Computed properties of AlInSSe2 (Cc)

This crystal was built from Ga2SSe2 (Imm2; itself a constructed crystal) by replacing 50% of the Ga by In in an ordered pattern, then replacing Ga by Al.

r2SCAN: meta-GGA DFT (our DFT code), gave the structure
HSE06: hybrid DFT (VASP), at the r2SCAN geometry
PBEsol: plane-wave DFT (our DFT code), relaxed for itself
PET-OMat-S: machine-learned potential, relaxed for itself

Computing times, on virtual CPUs of a shared AMD EPYC server
Method | k-points | One run
r2SCAN (our DFT code) | 5×5×4 | 2 min on 1 CPU
PBEsol (our DFT code) | 5×5×4 | 70 s on 1 CPU
HSE06 (VASP) | 3×3×3 | not given
PET-OMat-S | n/a | under 1 s on 1 CPU
One run is the wall time to compute the 10-atom cell from scratch, at fixed geometry with those k-points, plus any analysis of its bands, orbitals and charges, which differs between methods.

The formation energy's elemental references include the S8 molecule.

Band gap (eV): r2SCAN gives 1.88, HSE06 gives 2.45, PBEsol gives 1.31
Formation energy (eV/atom): r2SCAN gives −0.895, PBEsol gives −0.692, PET-OMat-S gives −0.722
Volume per atom (Å³): r2SCAN gives 26.59, PBEsol gives 25.60, PET-OMat-S gives 27.53
Mean static permittivity: r2SCAN gives 9.5, PBEsol gives 10.8
Bulk modulus (GPa): PBEsol gives 27, PET-OMat-S gives 22
Harmonic-mean electron mass (m_e): r2SCAN gives 0.240, PBEsol gives 0.185

In r2SCAN the gap is indirect; the valence edge is mainly S p.

At 0 K, r2SCAN finds no imaginary vibration at the zone centre.

{"space_group": "Cc (No. 9)", "abc_angstrom": [6.916, 11.854, 6.902], "angles": [90, 109.98, 90], "sites": [["S", "4a", 0.13, 0.7278, 0.1198], ["Al", "4a", 0.2538, 0.4151, 0.4996], ["In", "4a", 0.2474, 0.1036, 0.5005], ["Se", "4a", 0.1536, 0.4104, 0.1247], ["Se", "4a", 0.1254, 0.0919, 0.0952]]}

Al has 1 S at 2.19 and 3 Se at 2.43 to 2.44 Å; In has 1 S at 2.41 and 3 Se at 2.62 to 2.65 Å.